Relaxed structures from a DFT study of interstitial H in amorphous InGaZnO4 (cooled at 3 K/ps)

They can include metastable forms and reference structures, such as a clean host or a free molecule. Learned potentials proposed many of the starting structures, and made any amorphous part.

A periodic cell (Ga24HIn24O96Zn24, charge -1), relaxed in r2SCAN:
169
Lattice="12.854 0 0 0 12.854 0 0 0 12.854" pbc="T T T"
Ga 8.756 7.037 0.132
O 0.166 7.866 0.131
O 2.282 2.339 0.441
In 6.142 11.621 0.469
O 12.386 2.41 0.581
O 2.334 12.246 0.555
O 5.025 2.831 0.746
O 10.577 9.877 0.688
Ga 11.77 4.114 0.784
Zn 1.121 6.178 0.785
O 9.815 12.711 0.887
In 3.703 0.936 0.991
In 11.637 11.623 0.973
O 7.775 2.549 1.098
Ga 1.653 8.852 1.064
O 7.867 10.567 1.069
O 10.266 7.123 1.228
Ga 11.608 8.497 1.195
Zn 9.61 1.789 1.308
In 5.506 6.09 1.316
O 0.299 10.152 1.389
Zn 8.38 4.424 1.536
O 7.404 7.088 1.466
O 10.253 3.715 1.712
O 3.555 5.17 1.846
O 5.547 0.314 1.877
O 0.113 4.981 1.868
O 2.821 10.001 1.928
In 0.967 2.107 2.068
O 12.786 0.131 2.22
O 4.785 7.847 2.173
O 1.648 7.362 2.298
In 7.204 8.952 2.351
Zn 9.029 11.472 2.396
In 6.141 2.535 2.505
In 1.554 11.577 2.454
O 6.383 4.732 2.601
O 5.72 10.456 2.557
Ga 4.244 9.465 2.832
O 2.543 0.553 2.873
H 2.087 3.124 3.027
Zn 3.336 6.807 3.007
O 11.712 8.392 3.122
O 10.149 1.44 3.261
O 10.892 11.47 3.3
O 8.847 5.283 3.36
In 10.219 6.857 3.413
Zn 5.997 12.161 3.521
Zn 3.347 4.138 3.56
Ga 11.682 0.466 3.697
In 0.519 6.048 3.733
O 8.633 9.658 3.71
O 7.867 12.379 3.74
In 10.754 3.586 3.81
O 12.574 2.368 3.881
O 4.487 2.578 3.881
Ga 7.163 5.67 4.007
Ga 11.7 9.985 4.072
Ga 3.544 1.065 4.299
O 7.195 2.46 4.258
O 11.521 5.451 4.266
O 6.712 7.515 4.326
O 0.666 10.603 4.282
O 3.679 9.286 4.566
O 3.945 6.148 4.692
O 4.459 12.334 4.681
In 8.71 1.276 4.778
O 1.773 4.618 4.831
Zn 1.782 9.124 5.068
O 1.273 7.318 5.239
Zn 8.228 8.399 5.194
Zn 8.517 11.202 5.171
Zn 1.036 2.802 5.304
O 9.822 7.438 5.349
O 12.081 0.229 5.495
O 9.984 2.911 5.626
O 6.74 4.97 5.631
In 4.937 7.865 5.634
O 2.422 1.427 5.706
Zn 6.26 3.054 5.779
Ga 2.482 6.042 5.976
O 11.519 10.042 5.978
Ga 3.974 11.14 6.004
In 0.231 11.499 6.306
O 8.943 12.762 6.257
O 5.295 9.938 6.42
Zn 11.321 1.668 6.508
O 2.217 10.59 6.523
O 8.488 9.798 6.563
Zn 10.414 6.591 6.901
O 4.936 2.579 7.008
O 0.14 2.63 7.129
O 3.558 7.172 7.136
Ga 3.527 1.487 7.203
Ga 6.974 5.768 7.236
O 6.341 7.561 7.32
Ga 10.233 9.739 7.313
O 3.947 12.489 7.425
O 7.653 2.652 7.502
O 11.284 5.032 7.541
O 1.544 5.39 7.51
In 9.497 3.807 7.649
O 8.682 5.799 7.833
In 6.766 9.745 7.792
Zn 8.488 0.796 7.883
Ga 0.062 4.357 7.863
O 10.283 1.888 8.079
O 10.27 8.117 8.199
O 5.768 4.991 8.387
O 6.916 11.809 8.381
O 0.545 12.046 8.368
O 10.254 11.145 8.476
O 2.581 2.257 8.558
Zn 1.814 7.009 8.58
In 2.297 10.794 8.705
In 6.038 2.941 8.824
Ga 5.223 12.286 8.837
In 0.723 1.418 8.934
In 4.854 6.831 8.856
O 1.82 8.821 9.073
Zn 8.58 7.315 9.332
O 5.063 1.137 9.439
Zn 2.678 4.104 9.403
O 4.259 10.867 9.518
Zn 8.542 11.411 9.512
O 0.578 3.898 9.649
O 7.635 9.367 9.606
O 3.141 5.989 9.736
O 8.715 0.634 9.851
O 9.752 3.758 9.874
Zn 11.288 7.85 9.862
O 11.862 1.004 10.037
Ga 10.1 1.913 9.959
In 11.596 11.545 10.03
O 0.168 6.829 10.068
O 6.827 6.835 10.188
O 4.703 8.279 10.439
O 1.997 0.591 10.534
O 12.004 9.559 10.458
Ga 3.649 1.444 10.649
O 9.89 6.796 10.722
O 3.701 3.26 10.84
O 6.737 3.342 10.754
Ga 0.323 5.214 10.933
Ga 6.546 8.614 10.982
In 0.928 8.697 10.998
O 2.114 10.626 10.981
Zn 6.6 5.188 11.144
Ga 9.896 5.016 11.155
Ga 3.894 9.849 11.152
O 9.668 11.377 11.178
Zn 3.468 6.777 11.508
Ga 1.574 12.192 11.815
Ga 9.086 0.13 11.92
O 10.06 1.724 11.894
O 11.624 4.834 11.939
O 4.64 0.586 11.994
Zn 12.042 1.324 11.978
O 12.555 12.206 11.965
O 1.808 5.361 12.077
O 8.037 8.459 12.096
O 5.504 10.077 12.061
O 7.304 0.106 12.23
In 6.415 1.972 12.247
O 4.942 5.657 12.239
O 2.693 8.445 12.29
Zn 9.056 10.031 12.422
O 8.503 5.241 12.471
In 3.418 4.01 12.81

A periodic cell (Ga24HIn24O96Zn24, charge -1), relaxed in HSE06:
169
Lattice="12.854 0 0 0 12.854 0 0 0 12.854" pbc="T T T"
O 0.149 7.875 0.145
Ga 8.726 7.046 0.157
In 6.156 11.619 0.439
O 2.312 2.351 0.515
O 2.325 12.252 0.549
O 12.426 2.406 0.565
O 5.038 2.833 0.747
O 10.585 9.891 0.68
Ga 11.79 4.094 0.788
Zn 1.099 6.184 0.786
O 9.825 12.709 0.879
In 3.708 0.92 0.992
In 11.643 11.624 0.972
O 7.774 2.554 1.114
Ga 1.643 8.843 1.072
O 7.861 10.569 1.061
O 10.237 7.151 1.242
Ga 11.594 8.505 1.203
Zn 9.601 1.777 1.325
In 5.483 6.093 1.341
O 0.297 10.156 1.393
Zn 8.409 4.418 1.531
O 7.359 7.124 1.457
O 10.28 3.692 1.725
O 5.549 0.287 1.833
O 0.115 4.974 1.872
O 3.54 5.151 1.864
O 2.807 9.988 1.94
In 0.961 2.067 2.079
O 12.78 0.119 2.229
O 4.739 7.833 2.17
O 1.635 7.353 2.305
In 7.207 8.97 2.357
Zn 9.031 11.468 2.394
In 1.553 11.566 2.443
In 6.136 2.569 2.508
O 5.713 10.434 2.542
O 6.367 4.75 2.616
Ga 4.238 9.455 2.83
O 2.546 0.513 2.871
Zn 3.321 6.791 3.027
H 2.017 3.03 3.147
O 11.691 8.403 3.123
O 10.149 1.423 3.266
O 8.832 5.307 3.322
O 10.895 11.465 3.303
In 10.228 6.844 3.409
Zn 3.313 4.093 3.527
Zn 5.996 12.155 3.485
Ga 11.675 0.447 3.707
In 0.524 6.037 3.735
O 8.62 9.669 3.705
O 7.867 12.374 3.734
O 4.463 2.55 3.823
In 10.777 3.569 3.813
O 12.558 2.349 3.894
Ga 7.164 5.696 4.003
Ga 11.712 9.989 4.072
O 11.526 5.44 4.237
Ga 3.545 1.043 4.288
O 7.149 2.408 4.27
O 6.706 7.528 4.332
O 0.669 10.607 4.282
O 3.692 9.299 4.57
O 3.947 6.19 4.724
O 4.473 12.326 4.671
In 8.704 1.277 4.755
O 1.785 4.634 4.817
Zn 1.796 9.129 5.062
O 1.271 7.322 5.225
Zn 8.24 8.41 5.183
Zn 8.507 11.217 5.177
Zn 1.059 2.799 5.289
O 9.798 7.399 5.33
O 12.074 0.218 5.502
O 9.97 2.912 5.61
O 6.785 4.982 5.63
In 4.93 7.877 5.65
O 2.452 1.438 5.703
Zn 6.31 3.076 5.817
Ga 2.482 6.061 5.976
O 11.53 10.055 5.976
Ga 3.991 11.144 6
In 0.242 11.503 6.294
O 8.909 12.791 6.251
O 5.297 9.934 6.436
Zn 11.333 1.699 6.489
O 2.228 10.607 6.519
O 8.501 9.806 6.562
Zn 10.414 6.606 6.908
O 4.957 2.587 7.02
O 0.156 2.63 7.128
Ga 3.549 1.497 7.201
Ga 6.979 5.774 7.24
O 3.554 7.184 7.156
O 6.332 7.556 7.322
Ga 10.249 9.752 7.312
O 3.986 12.507 7.396
O 7.665 2.695 7.525
O 11.29 5.025 7.516
O 1.53 5.404 7.493
In 9.51 3.831 7.665
O 8.682 5.81 7.844
In 6.78 9.732 7.784
Zn 8.523 0.852 7.868
Ga 0.067 4.357 7.86
O 10.303 1.925 8.075
O 10.312 8.133 8.178
O 0.574 12.048 8.343
O 5.773 4.992 8.383
O 6.9 11.767 8.413
O 10.27 11.15 8.48
O 2.58 2.241 8.556
Zn 1.825 7.007 8.587
In 2.282 10.771 8.692
In 6.041 2.946 8.832
Ga 5.216 12.286 8.826
In 0.737 1.384 8.914
In 4.853 6.822 8.856
O 1.796 8.824 9.077
O 5.059 1.138 9.431
Zn 2.661 4.095 9.427
Zn 8.566 7.312 9.35
O 4.223 10.887 9.502
Zn 8.549 11.444 9.49
O 0.578 3.925 9.647
O 7.637 9.309 9.58
O 3.149 5.984 9.739
O 8.734 0.646 9.829
O 9.762 3.763 9.891
Zn 11.299 7.858 9.851
O 11.876 0.989 10.016
Ga 10.118 1.919 9.953
In 11.579 11.541 10.049
O 0.178 6.841 10.091
O 6.8 6.816 10.206
O 4.699 8.283 10.43
O 12.015 9.571 10.462
O 1.99 0.604 10.55
Ga 3.648 1.442 10.644
O 9.905 6.789 10.689
O 6.706 3.332 10.767
O 3.671 3.252 10.863
Ga 0.326 5.224 10.941
Ga 6.543 8.601 10.969
In 0.926 8.704 11.003
O 2.117 10.622 10.982
Ga 3.895 9.856 11.127
Ga 9.909 5.029 11.163
Zn 6.567 5.177 11.164
O 9.652 11.383 11.169
Zn 3.459 6.773 11.513
Ga 1.575 12.184 11.808
Ga 9.094 0.134 11.919
O 10.078 1.711 11.88
O 4.638 0.601 11.991
Zn 12.05 1.318 11.966
O 11.632 4.835 11.952
O 5.505 10.094 12.029
O 12.554 12.202 11.965
O 1.807 5.354 12.09
O 8.043 8.453 12.077
O 7.314 0.123 12.224
In 6.406 1.969 12.261
O 4.924 5.655 12.274
O 2.668 8.438 12.289
Zn 9.058 10.027 12.421
O 8.521 5.256 12.483
In 3.419 4.004 12.826

A periodic cell (Ga24HIn24O96Zn24, charge -1), relaxed in r2SCAN:
169
Lattice="12.854 0 0 0 12.854 0 0 0 12.854" pbc="T T T"
Ga 8.774 6.976 0.04
O 0.305 7.958 0.149
In 6.116 11.578 0.485
O 12.441 2.393 0.566
O 10.676 9.791 0.713
O 2.334 12.29 0.689
O 2.326 2.502 0.788
O 5.115 2.872 0.761
Ga 11.864 4.12 0.811
O 9.895 12.67 0.906
In 3.703 0.983 1.102
Zn 1.647 5.876 1.092
O 10.295 6.957 1.141
Ga 11.574 8.296 1.124
H 3.906 8.726 1.137
In 11.684 11.55 1.068
O 7.83 2.576 1.221
O 3.199 9.454 1.199
O 7.793 10.494 1.152
Zn 9.669 1.737 1.344
In 5.496 5.944 1.265
Ga 1.47 8.829 1.313
O 7.426 6.839 1.353
Zn 8.537 4.433 1.472
O 0.431 10.259 1.696
O 10.358 3.665 1.751
O 3.442 5.232 1.753
O 5.586 0.362 1.916
O 0.243 4.879 1.932
O 4.929 7.828 1.858
In 0.862 2.114 2.18
In 6.868 8.741 2.207
O 12.766 0.083 2.38
O 1.692 7.348 2.44
O 5.551 10.503 2.508
In 6.152 2.583 2.572
Zn 8.99 10.925 2.656
In 1.668 11.697 2.711
O 6.023 4.735 2.868
Ga 3.77 10.299 2.911
O 2.442 0.858 2.973
Zn 3.534 7.273 3.102
O 11.757 8.257 3.081
O 10.209 1.381 3.31
O 8.734 5.24 3.283
O 8.715 8.974 3.277
O 10.851 11.262 3.336
In 9.985 6.968 3.364
Zn 6.082 12.183 3.51
Zn 3.646 4.461 3.613
Ga 11.541 0.18 3.754
O 4.378 2.7 3.782
In 10.832 3.623 3.848
In 0.434 6.142 3.776
O 12.701 2.559 3.94
Ga 7.099 5.679 4.024
O 7.933 12.043 3.967
Ga 11.756 9.808 4.109
O 11.403 5.564 4.189
O 6.616 7.506 4.293
O 3.603 8.987 4.27
Ga 3.584 1.179 4.351
O 6.946 2.041 4.398
O 0.6 10.518 4.486
O 1.824 4.643 4.7
O 3.967 6.163 4.656
O 4.529 12.456 4.695
In 8.741 1.246 4.755
Zn 8.149 8.485 5.116
Zn 1.865 9.14 5.236
O 1.237 7.338 5.334
Zn 1.12 2.905 5.386
O 9.624 7.343 5.378
O 12.021 0.197 5.519
O 9.968 2.907 5.613
In 4.937 7.92 5.609
O 6.899 4.907 5.666
Zn 8.181 11.366 5.731
O 2.475 1.516 5.77
Zn 6.39 3.03 5.92
Ga 2.485 6.042 5.928
O 11.403 9.96 5.993
Ga 4.057 11.345 6.102
O 5.291 9.995 6.335
O 8.901 0.084 6.405
In 0.107 11.422 6.381
Zn 11.345 1.697 6.51
O 2.335 10.694 6.534
O 8.376 9.735 6.616
Zn 10.423 6.586 6.865
O 4.929 2.755 7.096
O 3.561 7.187 7.089
Ga 3.578 1.591 7.239
O 0.168 2.617 7.172
Ga 7.054 5.777 7.24
O 6.368 7.532 7.228
Ga 10.165 9.669 7.355
O 4.135 12.657 7.423
O 11.327 5.028 7.483
O 1.583 5.337 7.469
O 7.663 2.735 7.594
In 9.55 3.834 7.692
Ga 0.084 4.355 7.896
O 8.727 5.806 7.929
Zn 8.498 0.946 8.009
In 6.567 9.59 7.967
O 10.343 1.921 8.114
O 10.348 8.059 8.206
O 6.895 11.661 8.435
O 0.515 12.058 8.368
O 5.869 5.056 8.451
Zn 1.843 7.023 8.505
O 10.302 11.113 8.471
O 2.598 2.185 8.645
In 2.227 10.819 8.735
In 4.887 6.859 8.818
In 6.032 3.02 8.921
O 1.668 8.859 8.897
Ga 5.293 12.356 8.885
In 0.714 1.393 8.998
Zn 2.688 4.06 9.371
Zn 8.65 7.322 9.359
O 5.166 1.179 9.549
O 7.917 9.306 9.547
Zn 8.592 11.358 9.498
O 3.187 5.938 9.612
O 5.149 8.799 9.617
O 4.082 11.204 9.637
O 0.606 3.907 9.675
O 8.743 0.609 9.89
O 9.856 3.742 9.887
Zn 11.344 7.834 9.88
Ga 10.144 1.888 10.008
O 11.861 0.931 10.093
O 0.227 6.811 10.068
In 11.595 11.476 10.107
O 6.826 6.88 10.296
O 12.035 9.512 10.531
O 1.957 0.616 10.673
Ga 3.657 1.376 10.67
O 3.689 3.205 10.839
O 6.807 3.326 10.82
O 9.936 6.788 10.776
Ga 6.718 8.701 10.91
Ga 4.016 9.788 10.928
Ga 0.379 5.229 10.978
In 1.03 8.683 10.961
O 2.053 10.606 11.006
Ga 9.991 4.992 11.16
Zn 6.709 5.184 11.166
O 9.667 11.341 11.214
Zn 3.45 6.5 11.442
O 3.044 8.31 11.581
O 10.056 1.714 11.933
O 5.603 10.01 11.924
Ga 1.608 12.133 11.919
Ga 9.123 0.086 11.995
Zn 12.029 1.23 12.048
O 11.695 4.838 11.975
O 4.623 0.602 12.092
O 1.867 5.348 12.103
O 12.573 12.146 12.059
O 4.975 5.526 12.169
O 8.1 8.488 12.15
O 7.326 0.076 12.293
In 6.461 1.943 12.3
O 8.574 5.152 12.412
Zn 9.086 10.056 12.556
In 3.499 3.938 12.779

A periodic cell (Ga24HIn24O96Zn24, charge -1), relaxed in HSE06:
169
Lattice="12.854 0 0 0 12.854 0 0 0 12.854" pbc="T T T"
Ga 8.747 6.989 0.065
O 0.291 7.984 0.155
In 6.135 11.566 0.474
O 12.469 2.388 0.559
O 10.685 9.808 0.708
O 2.317 12.305 0.676
O 2.348 2.505 0.832
O 5.117 2.857 0.764
Ga 11.872 4.1 0.818
O 9.914 12.68 0.887
In 3.704 0.969 1.09
Zn 1.646 5.856 1.108
O 10.271 6.984 1.15
Ga 11.559 8.307 1.127
In 11.688 11.553 1.067
O 7.826 2.573 1.229
H 3.878 8.703 1.153
O 3.175 9.424 1.207
O 7.784 10.483 1.157
In 5.468 5.964 1.28
O 7.372 6.888 1.325
Ga 1.444 8.823 1.34
Zn 9.655 1.721 1.369
Zn 8.556 4.418 1.472
O 0.422 10.265 1.711
O 10.373 3.643 1.771
O 3.438 5.223 1.762
O 5.576 0.335 1.884
O 0.224 4.892 1.935
O 4.905 7.829 1.889
In 0.865 2.069 2.176
In 6.842 8.744 2.235
O 12.763 0.066 2.394
O 1.67 7.336 2.451
O 5.541 10.49 2.499
In 6.148 2.597 2.568
Zn 8.97 10.904 2.684
In 1.679 11.688 2.697
O 6.028 4.743 2.85
Ga 3.765 10.28 2.906
O 2.446 0.839 2.974
Zn 3.507 7.273 3.127
O 11.736 8.273 3.079
O 8.715 5.29 3.25
O 10.214 1.36 3.324
O 8.684 8.971 3.284
O 10.84 11.25 3.346
In 9.996 6.967 3.369
Zn 6.07 12.173 3.491
Zn 3.639 4.453 3.624
Ga 11.53 0.147 3.76
O 4.384 2.689 3.775
In 0.44 6.116 3.788
O 12.731 2.568 3.927
In 10.874 3.606 3.851
Ga 7.089 5.689 4.013
O 7.915 12.046 3.976
Ga 11.756 9.809 4.118
O 11.406 5.553 4.171
Ga 3.588 1.169 4.345
O 6.605 7.506 4.307
O 3.606 8.987 4.282
O 6.965 2.068 4.382
O 0.596 10.516 4.495
In 8.741 1.258 4.748
O 1.825 4.645 4.71
O 3.963 6.159 4.668
O 4.528 12.448 4.692
Zn 8.157 8.471 5.126
Zn 1.864 9.139 5.237
O 1.238 7.33 5.324
Zn 1.133 2.897 5.393
O 9.653 7.356 5.369
O 12.024 0.197 5.517
O 9.98 2.909 5.596
In 4.933 7.917 5.615
O 6.902 4.919 5.654
Zn 8.168 11.389 5.749
O 2.506 1.532 5.771
Zn 6.401 3.044 5.916
Ga 2.481 6.046 5.936
O 11.411 9.98 6.002
Ga 4.063 11.341 6.103
O 5.292 9.988 6.339
O 8.89 0.112 6.396
In 0.116 11.431 6.369
Zn 11.349 1.709 6.505
O 2.344 10.694 6.534
O 8.382 9.745 6.611
Zn 10.431 6.597 6.872
O 4.953 2.744 7.104
O 3.568 7.183 7.09
Ga 3.593 1.595 7.248
O 0.174 2.617 7.183
Ga 7.056 5.774 7.232
O 6.367 7.527 7.224
Ga 10.168 9.679 7.355
O 4.154 12.664 7.407
O 11.332 5.021 7.474
O 1.571 5.348 7.467
O 7.678 2.764 7.6
In 9.563 3.849 7.709
Ga 0.086 4.354 7.905
O 8.729 5.808 7.909
Zn 8.516 0.978 8.003
In 6.564 9.583 7.962
O 10.351 1.945 8.113
O 10.368 8.073 8.196
O 0.549 12.066 8.331
O 5.877 5.053 8.443
O 6.877 11.646 8.443
Zn 1.851 7.019 8.523
O 10.303 11.112 8.482
O 2.591 2.181 8.641
In 2.219 10.801 8.725
In 4.896 6.852 8.808
In 6.048 3.021 8.916
O 1.66 8.86 8.897
Ga 5.281 12.356 8.88
In 0.726 1.357 8.98
Zn 2.67 4.06 9.396
Zn 8.657 7.314 9.361
O 5.149 1.183 9.531
O 7.913 9.292 9.523
Zn 8.583 11.36 9.49
O 3.208 5.938 9.609
O 5.163 8.784 9.605
O 4.076 11.18 9.601
O 0.604 3.939 9.683
O 8.754 0.613 9.879
O 9.852 3.742 9.9
Zn 11.362 7.844 9.871
Ga 10.155 1.888 10.002
O 11.87 0.915 10.072
O 0.245 6.828 10.097
In 11.564 11.472 10.131
O 6.822 6.869 10.3
O 12.054 9.528 10.521
O 1.956 0.616 10.666
Ga 3.648 1.387 10.663
O 9.963 6.771 10.735
O 6.77 3.319 10.828
O 3.654 3.206 10.862
Ga 6.73 8.693 10.894
Ga 4.032 9.779 10.903
Ga 0.377 5.245 10.996
In 1.04 8.7 10.963
O 2.06 10.612 10.996
Ga 9.998 5 11.167
Zn 6.692 5.181 11.188
O 9.649 11.347 11.215
Zn 3.44 6.495 11.442
O 3.051 8.316 11.551
O 10.068 1.709 11.915
O 5.616 10.018 11.901
Ga 1.604 12.132 11.904
Ga 9.123 0.097 11.988
Zn 12.025 1.227 12.04
O 11.697 4.833 11.989
O 4.615 0.619 12.078
O 1.87 5.347 12.114
O 8.136 8.484 12.104
O 12.57 12.145 12.059
O 4.962 5.524 12.196
O 7.329 0.087 12.299
In 6.445 1.935 12.303
O 8.583 5.172 12.421
Zn 9.086 10.057 12.568
In 3.502 3.93 12.797
